Relaxed point defects in TeSe3Zn4 (I-42m)

Each is one defect in a periodic cell, named by the atoms that it adds and removes. Nearby atoms may have rearranged, and its site needn't be the most stable one. Unless it was free, the lattice is the bulk crystal's, which may come from another functional.

One Se vacancy (Se17Te6Zn24, charge +2), relaxed in r2SCAN+rVV10:
47
Lattice="2.8769 -8.6306 -5.745 2.8769 8.6306 -5.745 8.6306 -2.8769 5.745" pbc="T T T"
Se 5.75 -2.927 -8.623
Se 8.62 -0.041 -8.562
Zn 4.366 -4.436 -7.275
Zn 7.09 -1.451 -7.236
Zn 4.008 0.959 -6.905
Se 5.798 -5.718 -5.764
Se 11.463 -0.039 -5.772
Te 2.895 2.921 -5.773
Te 2.93 -2.899 -5.724
Te 8.629 -2.893 -5.743
Te 14.324 -2.863 -5.728
Se 5.782 -0.047 -5.719
Te 8.631 2.842 -5.75
Se 5.706 5.816 -5.72
Zn 4.761 -7.479 -4.602
Zn 10.075 -1.359 -4.251
Zn 12.89 -4.455 -4.239
Zn 7.175 -4.403 -4.229
Zn 4.367 -1.356 -4.195
Zn 7.086 1.396 -4.228
Zn 4.418 4.363 -4.227
Se 8.649 -5.777 -2.869
Se 11.456 -2.932 -2.932
Se 5.814 -2.843 -2.9
Se 2.877 0.045 -2.878
Se 8.621 0.023 -2.89
Se 5.779 2.898 -2.857
Se 11.472 2.931 -2.831
Zn 10.019 -9.971 -1.537
Zn 7.27 -7.255 -1.539
Zn 9.994 -4.282 -1.478
Zn 7.306 -1.474 -1.482
Zn 1.51 -1.431 -1.514
Zn 4.289 1.523 -1.507
Zn 9.96 1.505 -1.509
Zn 7.285 4.259 -1.475
Zn 4.612 -3.838 -1.13
Se 8.644 -2.884 -0.008
Te 5.753 -0.005 -0.002
Se 8.635 2.869 -0.005
Zn 9.599 -6.892 1.142
Zn 7.242 -4.204 1.492
Zn 4.265 -1.494 1.526
Zn 9.993 -1.487 1.469
Zn 7.26 1.508 1.462
Se 8.625 0 2.841
Se 5.752 -2.866 2.88

One Se vacancy (Se17Te6Zn24, charge -2), relaxed in r2SCAN+rVV10:
47
Lattice="2.8769 -8.6306 -5.745 2.8769 8.6306 -5.745 8.6306 -2.8769 5.745" pbc="T T T"
Se 5.739 -2.89 -8.717
Zn 6.587 -0.852 -7.294
Zn 4.851 0.857 -7.292
Zn 4.396 -4.284 -7.228
Te 8.412 -2.627 -5.876
Te 3.066 2.619 -5.844
Se 5.778 -5.683 -5.738
Te 3.126 -2.619 -5.658
Se 5.741 5.714 -5.745
Te 8.414 2.632 -5.633
Zn 4.418 -7.076 -4.276
Zn 12.807 -4.422 -4.297
Zn 7.169 -4.268 -4.252
Zn 10.097 -1.348 -4.328
Zn 4.328 4.294 -4.289
Zn 4.92 -0.874 -4.198
Zn 6.642 0.842 -4.206
Se 11.463 -2.87 -2.968
Se 5.762 -8.619 -2.914
Se 2.878 -5.741 -2.919
Se 8.642 -5.707 -2.856
Se 11.52 2.838 -2.862
Se 5.741 2.891 -2.851
Se 8.61 5.75 -2.867
Se 5.771 -2.909 -2.78
Se 2.874 0.011 -2.817
Se 8.667 -0.048 -2.816
Zn 10.016 -9.973 -1.515
Zn 7.208 -7.218 -1.496
Zn 4.27 -4.332 -1.463
Zn 10.076 -4.225 -1.468
Zn 1.51 -1.501 -1.478
Zn 4.23 1.552 -1.478
Zn 7.13 4.338 -1.457
Zn 7.335 -1.58 -1.446
Zn 10.1 1.37 -1.446
Se 8.599 2.85 -0.077
Te 11.495 -11.493 -0.001
Se 8.683 -8.549 -0.024
Te 5.771 -0.01 -0.013
Se 8.606 -2.979 0.094
Zn 10.148 -7.137 1.423
Zn 7.129 -4.403 1.492
Zn 4.232 -1.508 1.467
Zn 10.042 -1.518 1.499
Zn 7.245 1.524 1.487
Se 8.663 0.041 2.864

One Se vacancy (Se17Te6Zn24, charge -1, atomic moments summing to 0.6 μB), relaxed in r2SCAN+rVV10:
47
Lattice="2.8769 -8.6306 -5.745 2.8769 8.6306 -5.745 8.6306 -2.8769 5.745" pbc="T T T"
Se 5.755 -2.848 -8.664
Se 8.589 0.017 -8.61
Se 5.758 2.842 -8.616
Zn 4.393 -4.293 -7.224
Zn 6.68 -0.944 -7.17
Zn 4.799 0.93 -7.17
Te 8.474 -2.684 -5.841
Te 3.018 2.676 -5.845
Se 5.741 5.731 -5.753
Se 5.775 -5.689 -5.735
Te 8.439 2.697 -5.657
Te 3.078 -2.676 -5.647
Zn 4.41 -7.081 -4.282
Zn 12.85 -4.408 -4.313
Zn 10.141 -1.365 -4.291
Zn 4.838 -0.937 -4.326
Zn 6.703 0.914 -4.333
Zn 4.331 4.323 -4.291
Zn 7.16 -4.284 -4.243
Se 8.636 -5.712 -2.852
Se 11.534 -2.882 -2.904
Se 8.61 -0.052 -2.871
Se 2.929 0.012 -2.873
Se 5.727 2.843 -2.898
Se 11.516 2.835 -2.873
Se 8.607 5.747 -2.864
Se 5.76 -2.844 -2.839
Zn 10.019 -9.976 -1.518
Zn 7.214 -7.219 -1.486
Zn 4.265 -4.286 -1.495
Zn 10.067 -4.241 -1.461
Zn 1.538 -1.506 -1.527
Zn 10.043 1.401 -1.492
Zn 4.232 1.543 -1.462
Zn 7.153 4.285 -1.497
Zn 7.301 -1.554 -1.433
Se 8.603 2.854 -0.062
Se 8.677 -8.568 -0.017
Te 0.018 0.011 -0.035
Te 5.743 -0.009 0.023
Se 8.609 -2.956 0.071
Zn 10.116 -7.195 1.463
Zn 7.158 -4.366 1.499
Zn 4.201 -1.511 1.509
Zn 10.036 -1.512 1.495
Zn 7.244 1.522 1.494
Se 8.668 0.041 2.865

One Te vacancy (Se18Te5Zn24, charge +2), relaxed in r2SCAN+rVV10:
47
Lattice="2.8769 -8.6306 -5.745 2.8769 8.6306 -5.745 8.6306 -2.8769 5.745" pbc="T T T"
Se 5.779 -2.869 -8.615
Se 8.638 -0.038 -8.611
Se 5.715 2.88 -8.604
Zn 4.377 -4.353 -7.198
Zn 7.108 -1.351 -7.19
Zn 4.399 1.341 -7.196
Se 5.736 -5.783 -5.766
Te 8.599 -2.89 -5.746
Se 5.757 0.003 -5.716
Se 11.518 -0.038 -5.719
Te 2.884 2.855 -5.744
Te 8.633 2.873 -5.739
Se 5.722 5.766 -5.702
Zn 7.105 -4.385 -4.25
Zn 10.08 -1.394 -4.265
Zn 4.389 -1.368 -4.25
Zn 7.134 1.372 -4.242
Zn 4.363 4.334 -4.249
Zn 4.644 -6.858 -3.955
Zn 12.623 -4.64 -3.996
Se 8.635 -5.765 -2.89
Se 5.735 -2.887 -2.871
Se 11.522 -2.85 -2.887
Se 2.868 0.03 -2.86
Se 8.64 0 -2.879
Se 5.758 2.875 -2.869
Se 11.484 2.874 -2.878
Se 8.638 5.723 -2.87
Zn 9.755 -9.733 -1.78
Zn 1.767 -1.768 -1.764
Zn 7.28 -7.252 -1.473
Zn 4.249 -4.233 -1.461
Zn 9.985 -4.241 -1.51
Zn 7.27 -1.518 -1.528
Zn 4.291 1.499 -1.473
Zn 10.023 1.455 -1.484
Zn 7.215 4.259 -1.476
Te 11.504 -5.72 -0.008
Se 8.631 -2.875 -0.03
Te 5.792 -0.007 -0.019
Se 8.659 2.892 -0.046
Zn 7.279 -4.23 1.443
Zn 9.993 -1.534 1.448
Zn 10.014 -7.239 1.451
Zn 4.289 -1.491 1.456
Zn 7.269 1.517 1.459
Se 8.678 0.002 2.862

One Te vacancy (Se18Te5Zn24, charge -2), relaxed in r2SCAN+rVV10:
47
Lattice="2.8769 -8.6306 -5.745 2.8769 8.6306 -5.745 8.6306 -2.8769 5.745" pbc="T T T"
Se 5.659 -2.695 -8.815
Zn 4.405 -4.305 -7.386
Zn 7.103 -1.403 -7.319
Zn 4.393 1.419 -7.301
Se 5.728 -5.714 -5.821
Te 8.627 -2.871 -5.762
Se 5.754 0 -5.78
Zn 4.462 -7.776 -4.996
Zn 12.806 -3.809 -4.847
Zn 7.117 -4.422 -4.285
Zn 4.378 -1.363 -4.274
Zn 7.113 1.388 -4.294
Zn 4.322 4.463 -4.263
Zn 10.111 -1.308 -4.23
Se 2.927 -5.888 -3.04
Se 5.758 -8.655 -2.92
Se 8.646 -5.781 -2.877
Se 5.745 -2.904 -2.88
Se 11.477 -2.851 -2.882
Se 2.901 0.016 -2.873
Se 5.745 2.914 -2.918
Se 8.59 0.038 -2.849
Se 8.685 5.724 -2.801
Zn 4.171 -4.35 -1.581
Zn 7.287 -7.33 -1.497
Zn 10.008 -4.236 -1.487
Zn 7.226 -1.51 -1.47
Zn 4.264 1.555 -1.521
Zn 10.027 1.579 -1.501
Zn 7.281 4.193 -1.486
Zn 1.554 -0.915 -0.912
Zn 10.007 -10.66 -0.755
Te 5.788 -5.751 -0.019
Te 11.505 -5.759 -0.002
Se 2.878 -2.894 -0.034
Se 8.623 -2.874 0.016
Te 5.735 0.007 0.031
Te 11.491 -0.001 -0.008
Se 8.686 -8.61 0.076
Se 8.617 2.833 0.055
Zn 4.27 -1.602 1.536
Zn 9.98 -1.468 1.549
Zn 9.991 -7.192 1.646
Zn 7.297 -4.288 1.559
Zn 7.337 1.374 1.602
Se 8.723 -5.584 3.071
Se 8.597 -0.156 3.071

One Te vacancy (Se18Te5Zn24, charge +1, atomic moments summing to 0.3 μB), relaxed in r2SCAN+rVV10:
47
Lattice="2.8769 -8.6306 -5.745 2.8769 8.6306 -5.745 8.6306 -2.8769 5.745" pbc="T T T"
Se 5.766 -2.835 -8.648
Se 8.616 -0.03 -8.632
Se 5.723 2.869 -8.629
Zn 4.374 -4.352 -7.257
Zn 7.118 -1.366 -7.2
Zn 4.393 1.356 -7.213
Se 5.713 -5.778 -5.777
Te 8.616 -2.899 -5.738
Se 11.541 -0.052 -5.744
Se 5.745 -0.005 -5.722
Te 2.878 2.872 -5.747
Se 5.717 5.794 -5.727
Zn 7.093 -4.407 -4.251
Zn 10.114 -1.373 -4.259
Zn 7.123 1.374 -4.251
Zn 4.369 4.375 -4.254
Zn 4.461 -7.034 -4.154
Zn 12.851 -4.399 -4.238
Zn 4.366 -1.372 -4.238
Se 8.634 -5.77 -2.889
Se 5.735 -2.888 -2.871
Se 11.543 -2.857 -2.907
Se 2.843 0.018 -2.85
Se 8.634 0.003 -2.877
Se 5.745 2.879 -2.872
Se 8.662 5.734 -2.847
Zn 10.026 -10.034 -1.485
Zn 7.282 -7.278 -1.491
Zn 4.235 -4.238 -1.475
Zn 10.014 -4.25 -1.529
Zn 1.54 -1.542 -1.549
Zn 7.259 -1.515 -1.512
Zn 4.261 1.497 -1.484
Zn 10.01 1.492 -1.492
Zn 7.247 4.244 -1.491
Te 5.758 -5.763 -0.008
Te 11.503 -5.741 -0.008
Se 8.644 -2.882 -0.033
Te 5.775 0 -0.004
Se 8.664 2.897 -0.013
Zn 9.986 -7.242 1.472
Zn 7.269 -4.232 1.456
Zn 4.289 -1.509 1.492
Zn 9.987 -1.511 1.466
Zn 7.287 1.497 1.494
Se 8.616 -5.73 2.884
Se 8.646 -0.04 2.901

One Te vacancy (Se18Te5Zn24, charge -3, atomic moments summing to 0.5 μB), loosely relaxed in r2SCAN+rVV10:
47
Lattice="2.8769 -8.6306 -5.745 2.8769 8.6306 -5.745 8.6306 -2.8769 5.745" pbc="T T T"
Se 5.694 -2.693 -8.775
Zn 4.406 -4.298 -7.378
Zn 7.163 -1.368 -7.306
Zn 4.397 1.42 -7.301
Zn 13.307 -2.556 -6.413
Se 5.721 -5.703 -5.816
Se 5.763 0.004 -5.784
Te 8.632 -2.877 -5.748
Zn 4.248 -7.711 -4.856
Zn 12.852 -3.988 -4.55
Zn 7.109 -4.426 -4.283
Zn 4.375 -1.357 -4.276
Zn 10.16 -1.314 -4.269
Zn 7.12 1.407 -4.299
Zn 4.36 4.507 -4.327
Se 2.936 -5.872 -3.014
Se 5.788 -8.637 -2.91
Se 8.631 -5.779 -2.859
Se 5.742 -2.892 -2.878
Se 8.601 0.029 -2.882
Se 2.919 0.063 -2.913
Se 5.752 2.952 -2.937
Se 11.418 -2.853 -2.803
Se 8.721 5.75 -2.777
Zn 4.116 -4.278 -1.543
Zn 7.217 -1.482 -1.476
Zn 4.252 1.592 -1.534
Zn 10.023 1.579 -1.531
Zn 7.302 4.236 -1.502
Zn 7.354 -7.402 -1.448
Zn 9.956 -4.241 -1.429
Zn 1.28 -0.669 -1.059
Te 5.781 -5.752 -0.058
Se 2.802 -2.748 -0.085
Se 8.791 -8.763 0.003
Te 11.494 -5.763 0.01
Se 8.581 -2.851 0.038
Te 5.712 0.026 0.019
Te 11.513 0.031 -0.034
Se 8.595 2.823 0.026
Zn 4.263 -1.617 1.546
Zn 9.989 -1.425 1.52
Zn 9.935 -7.282 1.58
Zn 7.24 -4.297 1.561
Zn 7.33 1.41 1.566
Se 8.705 -5.656 2.971
Se 8.627 -0.068 2.991

One Zn vacancy (Se18Te6Zn23, charge -2), relaxed in r2SCAN+rVV10:
47
Lattice="2.8769 -8.6306 -5.745 2.8769 8.6306 -5.745 8.6306 -2.8769 5.745" pbc="T T T"
Se 5.754 -2.861 -8.623
Zn 7.218 -1.334 -7.302
Zn 4.436 1.437 -7.295
Zn 4.463 -4.413 -7.208
Se 5.761 -0.01 -5.776
Se 5.666 -5.842 -5.719
Te 8.618 -2.898 -5.742
Te 2.876 2.863 -5.743
Te 3.027 -8.476 -5.58
Zn 12.959 -4.317 -4.35
Zn 7.054 -4.464 -4.341
Zn 4.379 -1.37 -4.278
Zn 10.149 -1.385 -4.276
Zn 7.12 1.376 -4.295
Zn 4.375 4.409 -4.264
Se 5.722 -8.587 -2.95
Se 2.916 -5.794 -2.948
Se 8.615 -5.763 -2.884
Se 5.742 -2.901 -2.893
Se 11.522 -2.88 -2.882
Se 2.877 -0.01 -2.871
Se 8.628 -0.003 -2.887
Se 5.763 2.881 -2.888
Zn 7.234 -7.361 -1.546
Zn 4.155 -4.292 -1.54
Zn 10.015 -4.26 -1.516
Zn 7.229 -1.513 -1.507
Zn 10.009 1.506 -1.491
Zn 4.203 1.579 -1.466
Zn 7.271 4.247 -1.492
Zn 10.073 -10.086 -1.399
Zn 1.421 -1.427 -1.4
Se 8.645 -8.63 0.009
Te 5.764 -5.759 -0.038
Te 11.502 -5.765 -0.01
Se 2.885 -2.865 0.001
Se 8.628 -2.882 -0.017
Te 5.741 -0.001 -0.014
Se 8.638 2.873 0.008
Zn 7.249 -4.262 1.485
Zn 9.99 -1.51 1.509
Zn 7.252 1.489 1.492
Zn 10.027 -7.289 1.564
Zn 4.22 -1.483 1.565
Se 8.628 -5.735 2.89
Se 5.778 -2.883 2.884
Se 8.625 -0.004 2.886

One Zn vacancy (Se18Te6Zn23, charge -1, atomic moments summing to 0.7 μB), relaxed in r2SCAN+rVV10:
47
Lattice="2.8769 -8.6306 -5.745 2.8769 8.6306 -5.745 8.6306 -2.8769 5.745" pbc="T T T"
Se 5.748 -2.87 -8.622
Zn 7.184 -1.338 -7.298
Zn 4.432 1.42 -7.285
Zn 4.468 -4.426 -7.213
Se 5.753 -0.015 -5.761
Se 5.658 -5.851 -5.69
Te 8.618 -2.893 -5.747
Te 2.877 2.868 -5.745
Te 3.026 -8.475 -5.557
Zn 7.054 -4.455 -4.339
Zn 12.951 -4.319 -4.347
Zn 4.371 -1.376 -4.266
Zn 10.146 -1.383 -4.275
Zn 7.119 1.375 -4.289
Zn 4.374 4.404 -4.262
Se 5.743 -8.62 -2.925
Se 2.897 -5.788 -2.932
Se 8.622 -5.76 -2.888
Se 5.74 -2.903 -2.884
Se 11.52 -2.88 -2.88
Se 2.873 -0.007 -2.861
Se 8.629 -0.002 -2.888
Se 5.76 2.881 -2.885
Se 11.507 2.897 -2.851
Zn 7.243 -7.336 -1.547
Zn 4.163 -4.287 -1.541
Zn 10.014 -4.259 -1.523
Zn 7.237 -1.517 -1.516
Zn 10.005 1.506 -1.496
Zn 4.194 1.594 -1.47
Zn 7.27 4.249 -1.501
Zn 10.089 -10.082 -1.424
Zn 1.42 -1.421 -1.409
Se 8.648 -8.642 -0.001
Te 5.766 -5.752 -0.027
Te 11.504 -5.771 -0.008
Se 2.873 -2.865 0.001
Se 8.63 -2.884 -0.017
Te 5.747 0.01 -0.023
Se 8.639 2.877 0.005
Zn 10.016 -7.281 1.543
Zn 7.257 -4.256 1.483
Zn 4.243 -1.487 1.521
Zn 9.998 -1.513 1.502
Zn 7.258 1.492 1.488
Se 5.781 -2.877 2.886
Se 8.633 -0.005 2.882

One interstitial Se atom (Se19Te6Zn24, charge -2), loosely relaxed in r2SCAN+rVV10:
49
Lattice="2.8769 -8.6306 -5.745 2.8769 8.6306 -5.745 8.6306 -2.8769 5.745" pbc="T T T"
Te 5.746 -0.247 -11.281
Se 6.403 -2.813 -8.228
Zn 3.988 -4.77 -7.293
Zn 7.541 -1.125 -7.087
Zn 4.382 1.487 -7.099
Se 5.706 -5.768 -5.823
Se 5.807 0.007 -5.756
Se 11.567 -0.064 -5.72
Te 8.792 -2.862 -5.646
Zn 7.08 -4.337 -4.357
Zn 4.369 -7.137 -4.317
Zn 4.413 -1.413 -4.32
Zn 7.166 1.339 -4.256
Zn 4.326 4.539 -4.322
Zn 10.292 -1.421 -4.154
Zn 13.256 -4.506 -3.663
Se 5.566 2.762 -3.107
Se 8.434 5.728 -3.059
Se 8.618 -5.658 -2.954
Se 5.926 -8.466 -2.929
Se 2.903 -5.763 -2.865
Se 5.778 -2.867 -2.897
Se 2.89 -0.083 -2.923
Se 8.665 -0.058 -2.922
Se 11.642 -2.856 -2.735
Zn 6.901 4.284 -1.872
Zn 7.448 -7.226 -1.504
Zn 4.304 -4.267 -1.525
Zn 10.049 -4.268 -1.531
Zn 1.482 -1.53 -1.519
Zn 7.292 -1.492 -1.502
Zn 4.206 1.463 -1.548
Zn 9.866 1.576 -1.532
Zn 9.774 -10.527 -1.273
Se 8.478 3.212 -0.561
Se 2.944 -2.854 -0.083
Se 8.644 -2.915 -0.057
Te 5.862 0.129 -0.06
Te 5.809 -5.796 -0.034
Te 11.504 -5.812 -0.007
Te 11.402 0.087 0.009
Zn 7.299 1.942 1.177
Zn 4.285 -1.357 1.348
Zn 10.019 -7.257 1.518
Zn 7.242 -4.221 1.467
Zn 9.95 -1.554 1.543
Se 9.447 1.993 2.088
Se 8.612 -5.76 2.835
Se 8.349 -0.706 3.083

One interstitial Se atom (Se19Te6Zn24, charge -1, atomic moments summing to 0.7 μB), loosely relaxed in r2SCAN+rVV10:
49
Lattice="2.8769 -8.6306 -5.745 2.8769 8.6306 -5.745 8.6306 -2.8769 5.745" pbc="T T T"
Se 6.331 -2.672 -8.524
Zn 4.357 1.442 -7.177
Zn 3.958 -4.831 -7.052
Zn 7.405 -1.095 -7.141
Se 5.757 -5.788 -5.779
Se 5.768 0.03 -5.753
Te 2.852 -2.92 -5.679
Te 8.695 -2.846 -5.745
Se 11.494 -0.021 -5.714
Te 2.885 8.517 -5.67
Zn 4.422 4.47 -4.369
Zn 4.384 -7.133 -4.275
Zn 7.141 -4.362 -4.332
Zn 4.449 -1.419 -4.289
Zn 7.152 1.355 -4.259
Zn 10.176 -1.411 -4.199
Zn 13.008 -4.467 -4.073
Se 5.638 2.804 -3.029
Se 8.483 5.71 -3.027
Se 5.919 -8.484 -2.923
Se 2.888 -5.767 -2.876
Se 8.68 -5.698 -2.943
Se 5.819 -2.889 -2.905
Se 2.918 -0.064 -2.915
Se 8.645 -0.024 -2.898
Se 11.469 2.874 -2.883
Se 11.581 -2.864 -2.831
Zn 7.038 4.267 -1.765
Zn 4.304 -4.258 -1.558
Zn 7.394 -7.178 -1.507
Zn 10.074 -4.275 -1.524
Zn 1.497 -1.521 -1.542
Zn 7.292 -1.502 -1.497
Zn 4.24 1.471 -1.539
Zn 9.898 1.571 -1.492
Zn 9.711 -10.37 -1.304
Se 8.519 3.138 -0.337
Se 8.663 -2.917 -0.059
Se 2.96 -2.846 -0.116
Te 5.78 -5.767 -0.028
Te 5.855 0.092 -0.036
Te 11.436 0.05 -0.001
Zn 4.275 -1.403 1.373
Zn 7.389 1.707 1.367
Zn 9.971 -7.271 1.545
Zn 7.266 -4.23 1.453
Zn 9.991 -1.573 1.516
Se 9.626 1.902 2.314
Se 8.341 -0.601 2.997

One interstitial Te atom (Se18Te7Zn24, charge -2), loosely relaxed in r2SCAN+rVV10:
49
Lattice="2.8769 -8.6306 -5.745 2.8769 8.6306 -5.745 8.6306 -2.8769 5.745" pbc="T T T"
Se 6.266 -2.951 -8.217
Zn 7.484 -1.237 -7.194
Zn 4.47 1.453 -7.225
Zn 4.034 -5.007 -7.049
Se 5.881 0.011 -5.855
Se 5.809 -5.93 -5.725
Te 2.91 -2.966 -5.744
Te 8.761 -2.876 -5.675
Te 14.118 -3.216 -5.284
Zn 4.585 -1.469 -4.435
Zn 4.352 4.613 -4.386
Zn 4.287 -7.242 -4.289
Zn 7.085 -4.367 -4.342
Zn 7.163 1.372 -4.314
Zn 10.275 -1.439 -4.199
Zn 12.976 -4.753 -3.552
Se 5.617 2.846 -3.162
Se 3.096 -0.121 -3.142
Se 8.672 -0.018 -2.977
Se 5.897 -8.514 -2.928
Se 2.916 -5.708 -2.919
Se 8.568 -5.67 -2.925
Se 5.811 -2.894 -2.914
Se 11.552 -2.882 -2.697
Zn 6.969 4.35 -1.9
Zn 1.233 -1.01 -1.661
Zn 4.231 1.469 -1.706
Zn 7.332 -1.488 -1.576
Zn 9.864 1.611 -1.565
Zn 7.321 -7.186 -1.495
Zn 10.014 -4.319 -1.483
Zn 4.207 -4.148 -1.519
Zn 9.755 -10.378 -1.212
Se 8.416 3.168 -0.514
Se 2.783 -2.683 -0.212
Te 5.775 0.043 -0.175
Te 11.539 0.119 -0.157
Se 8.63 -2.897 -0.083
Se 8.65 -8.593 0.027
Te 5.745 -5.68 -0.046
Zn 6.996 1.915 1.045
Zn 10.155 -1.55 1.297
Zn 4.185 -1.389 1.281
Zn 7.213 -4.143 1.476
Zn 9.985 -7.164 1.563
Te 9.184 1.504 2.147
Se 5.59 -2.763 2.701
Se 8.578 -5.643 2.843
Se 8.985 -1.513 3.425

One interstitial Te atom (Se18Te7Zn24, charge -1, atomic moments summing to 0.6 μB), loosely relaxed in r2SCAN+rVV10:
49
Lattice="2.8769 -8.6306 -5.745 2.8769 8.6306 -5.745 8.6306 -2.8769 5.745" pbc="T T T"
Se 6.182 -2.729 -8.468
Zn 4.414 1.395 -7.271
Zn 7.406 -1.172 -7.168
Zn 4.686 -4.123 -7.079
Se 5.788 0.009 -5.794
Se 5.794 -5.782 -5.728
Te 8.696 -2.863 -5.733
Te 2.886 -2.848 -5.71
Te 14.263 -3.165 -5.553
Zn 4.291 -7.177 -4.375
Zn 4.325 4.415 -4.356
Zn 7.101 -4.337 -4.29
Zn 4.484 -1.405 -4.29
Zn 7.113 1.356 -4.282
Zn 10.201 -1.402 -4.249
Zn 12.802 -4.73 -4.045
Se 5.848 -8.509 -2.965
Se 5.619 2.822 -3.031
Se 2.9 -5.757 -2.933
Se 8.563 -5.634 -2.885
Se 5.788 -2.879 -2.881
Se 11.564 -2.897 -2.879
Se 2.973 -0.14 -2.931
Se 8.634 -0.028 -2.947
Zn 7.02 4.357 -1.825
Zn 4.169 1.488 -1.587
Zn 7.314 -7.223 -1.528
Zn 4.268 -4.26 -1.541
Zn 10.059 -4.242 -1.534
Zn 1.456 -1.49 -1.521
Zn 7.304 -1.491 -1.528
Zn 9.901 1.539 -1.534
Zn 9.776 -10.34 -1.35
Se 8.467 3.127 -0.423
Se 2.874 -2.89 -0.091
Se 8.619 -2.92 -0.072
Te 5.739 0.03 -0.117
Te 11.472 -0.021 -0.101
Se 8.633 -8.644 -0.033
Te 5.753 -5.773 -0.029
Zn 6.935 1.915 1.101
Zn 10.054 -1.676 1.431
Zn 4.197 -1.43 1.353
Zn 10.008 -7.27 1.465
Zn 7.256 -4.25 1.453
Te 9.11 1.387 2.217
Se 5.642 -2.853 2.682
Se 8.611 -5.773 2.824
Se 8.963 -1.049 3.478

One interstitial Zn atom (Se18Te6Zn25, charge +2), relaxed in r2SCAN+rVV10:
49
Lattice="2.8769 -8.6306 -5.745 2.8769 8.6306 -5.745 8.6306 -2.8769 5.745" pbc="T T T"
Te 5.768 -0.006 -11.453
Se 5.749 -2.852 -8.641
Se 5.754 2.894 -8.592
Zn 7.117 -1.352 -7.258
Zn 4.402 1.381 -7.221
Zn 4.489 -4.241 -7.131
Te 8.62 -2.844 -5.758
Se 5.748 -0.013 -5.757
Te 2.888 2.892 -5.751
Se 5.744 -5.751 -5.733
Se 11.472 0.045 -5.698
Te 8.601 2.878 -5.747
Se 5.744 5.752 -5.74
Zn 7.118 -4.348 -4.272
Zn 4.39 -1.368 -4.286
Zn 10.116 -1.36 -4.251
Zn 7.114 1.338 -4.279
Zn 4.369 4.403 -4.259
Zn 4.356 -7.099 -4.226
Zn 12.845 -4.351 -4.234
Se 5.741 -8.59 -2.855
Se 8.585 -5.736 -2.874
Se 5.735 -2.878 -2.885
Se 11.503 -2.833 -2.867
Se 2.888 -0.032 -2.859
Se 8.625 0.013 -2.876
Se 5.76 2.88 -2.907
Se 11.522 2.862 -2.822
Zn 10.082 -4.312 -1.607
Zn 7.256 -1.509 -1.59
Zn 4.119 1.652 -1.635
Zn 7.25 -7.246 -1.468
Zn 4.242 -4.228 -1.484
Zn 1.502 -1.504 -1.46
Zn 9.996 1.491 -1.488
Zn 7.149 4.148 -1.387
Zn 9.989 -9.973 -1.312
Te 5.695 0.057 -0.058
Te 11.462 -5.746 0.021
Se 8.628 -2.894 0.025
Se 8.651 2.882 0
Zn 9.994 -7.273 1.54
Zn 7.253 -4.393 1.525
Zn 4.128 -1.472 1.497
Zn 7.206 -1.453 1.453
Zn 10.124 -1.5 1.503
Zn 7.232 1.61 1.482
Se 5.747 -2.837 2.898
Se 8.601 0.016 2.897

Se in place of one Zn atom (Se19Te6Zn23, charge +2), relaxed in r2SCAN+rVV10:
48
Lattice="2.8769 -8.6306 -5.745 2.8769 8.6306 -5.745 8.6306 -2.8769 5.745" pbc="T T T"
Se 5.762 -2.897 -8.636
Se 8.713 -0.201 -8.524
Se 5.572 2.956 -8.54
Zn 4.298 -4.333 -7.309
Zn 7.045 -1.442 -7.171
Zn 4.305 1.288 -7.172
Se 5.838 -5.666 -5.878
Te 8.628 2.866 -5.756
Te 8.631 -2.904 -5.749
Se 5.751 -0.006 -5.733
Se 11.487 -0.014 -5.734
Se 5.76 5.739 -5.731
Zn 4.384 -1.382 -4.262
Zn 7.137 1.365 -4.254
Zn 4.391 4.353 -4.261
Se 4.422 -7.056 -4.238
Zn 7.146 -4.35 -4.186
Zn 12.831 -4.417 -4.163
Zn 10.104 -1.373 -4.244
Se 8.63 -5.771 -2.878
Se 5.748 -2.866 -2.869
Se 11.478 -2.884 -2.872
Se 2.878 0.012 -2.912
Se 8.639 0.012 -2.875
Se 5.785 2.888 -2.884
Zn 4.32 1.445 -1.583
Zn 9.97 -9.896 -1.545
Zn 7.281 -7.246 -1.477
Zn 9.988 -4.261 -1.481
Zn 4.284 -4.221 -1.47
Zn 1.627 -1.528 -1.533
Zn 7.277 -1.491 -1.499
Zn 10.012 1.507 -1.5
Zn 7.282 4.241 -1.494
Te 11.502 -5.754 0.008
Se 8.632 -2.873 -0.025
Te 5.767 0.014 -0.005
Te 11.505 0.015 -0.005
Se 8.673 2.903 -0.009
Zn 9.902 -7.18 1.447
Zn 4.339 -1.577 1.446
Zn 9.993 -1.513 1.45
Zn 7.27 -4.23 1.452
Zn 7.268 1.537 1.459
Se 8.632 0 2.827
Se 8.621 -5.689 2.908
Se 5.806 -2.89 2.901
Te 8.636 -2.871 5.732

Te in place of one Zn atom (Se18Te7Zn23, charge +2), relaxed in r2SCAN+rVV10:
48
Lattice="2.8769 -8.6306 -5.745 2.8769 8.6306 -5.745 8.6306 -2.8769 5.745" pbc="T T T"
Se 5.759 -2.873 -8.659
Se 8.767 -0.29 -8.474
Se 5.468 3.009 -8.468
Zn 4.291 -4.307 -7.347
Zn 7.035 -1.478 -7.138
Zn 4.263 1.279 -7.128
Se 5.913 -5.606 -5.997
Te 8.661 -2.901 -5.732
Se 5.755 -0.006 -5.731
Se 11.499 -0.002 -5.715
Se 5.762 5.752 -5.715
Zn 4.381 -1.39 -4.275
Zn 7.161 1.362 -4.269
Zn 4.389 4.351 -4.263
Zn 12.818 -4.404 -4.182
Zn 7.164 -4.342 -4.207
Zn 10.114 -1.361 -4.235
Te 4.515 -6.982 -4.148
Se 8.615 -5.788 -2.888
Se 5.736 -2.887 -2.88
Se 11.472 -2.885 -2.867
Se 2.878 -0.001 -2.921
Se 8.635 0.007 -2.871
Se 5.812 2.89 -2.914
Zn 4.351 1.435 -1.634
Zn 9.964 -9.889 -1.537
Zn 7.287 -7.265 -1.47
Zn 9.968 -4.267 -1.497
Zn 4.251 -4.217 -1.466
Zn 1.629 -1.534 -1.535
Zn 7.268 -1.506 -1.507
Zn 10.005 1.502 -1.495
Zn 7.282 4.238 -1.496
Te 5.754 -5.761 -0.036
Te 11.49 -5.755 -0.006
Se 8.625 -2.88 -0.029
Te 5.762 0.006 -0.021
Te 11.472 0.013 0.029
Se 8.661 2.895 -0.008
Zn 7.269 -4.239 1.445
Zn 4.381 -1.605 1.447
Zn 9.879 -7.141 1.457
Zn 9.973 -1.524 1.466
Zn 7.262 1.527 1.452
Se 8.618 0 2.829
Se 8.602 -5.678 2.92
Se 5.826 -2.905 2.91
Te 8.636 -2.87 5.727
